Relaxed point defects in Y4Bi2S9 (C2/m)

Each is one defect in a periodic cell, named by the atoms that it adds and removes. Nearby atoms may have rearranged, and its site needn't be the most stable one. Unless it was free, the lattice is the bulk crystal's, which may come from another functional.

One S vacancy (Bi8S35Y16), relaxed in HSE06+D3(BJ):
59
Lattice="0 -11.9584 0 5.6744 5.9792 -8.9262 8.0491 -5.9792 8.9379" pbc="T T T"
Y 4.591 -4.021 -7.172
Y 4.591 4.021 -7.172
Bi 4.525 0 -7.043
S 6.911 -7.953 -5.919
S 6.911 -4.006 -5.919
S 6.836 0 -5.869
S 2.262 -8.003 -3.053
S 9.142 -7.963 -3.076
S 5.698 -5.979 -3.064
S 2.262 -3.956 -3.053
S 9.142 -3.996 -3.076
S 5.719 -2.032 -3.073
S 2.24 0 -3.055
S 5.719 2.032 -3.073
S 9.062 0 -3.013
Bi 7.998 -5.979 -1.863
Bi 4.571 0 -1.914
Bi 11.461 0 -1.845
Y 1.124 -9.993 -1.693
Y 7.998 -9.97 -1.724
Y 4.556 -7.954 -1.742
Y 11.425 -7.962 -1.695
Y 4.556 -4.005 -1.742
Y 11.425 -3.996 -1.695
Y 1.124 -1.966 -1.693
Y 7.998 -1.989 -1.724
S 6.786 -11.958 0.034
S 3.453 -9.816 -0.017
S 10.276 -9.817 0.015
S 6.83 -8.131 0.043
S 13.713 -8.11 0.022
S 3.429 -5.979 -0.008
S 10.271 -5.979 0.036
S 6.83 -3.827 0.043
S 13.713 -3.848 0.022
S 3.453 -2.143 -0.017
S 10.276 -2.141 0.015
S 13.648 0 -0.025
Y 5.696 -9.941 1.683
Y 2.282 -7.966 1.731
Y 2.282 -3.992 1.731
Y 5.696 -2.017 1.683
Bi 2.616 -11.958 1.837
Y 9.154 -7.976 1.766
Y 9.154 -3.983 1.766
Bi 9.136 -11.958 1.855
Bi 5.707 -5.979 1.897
S 7.943 -13.944 3.063
S 11.427 -11.958 3.065
S 7.943 -9.973 3.063
S 4.569 -8.019 3.083
S 11.444 -8.012 3.08
S 8.018 -5.979 3.071
S 4.569 -3.94 3.083
S 11.444 -3.946 3.08
S 6.849 -11.958 5.884
S 6.905 -8.008 5.884
S 6.905 -3.95 5.884
Bi 9.182 -11.958 7.071
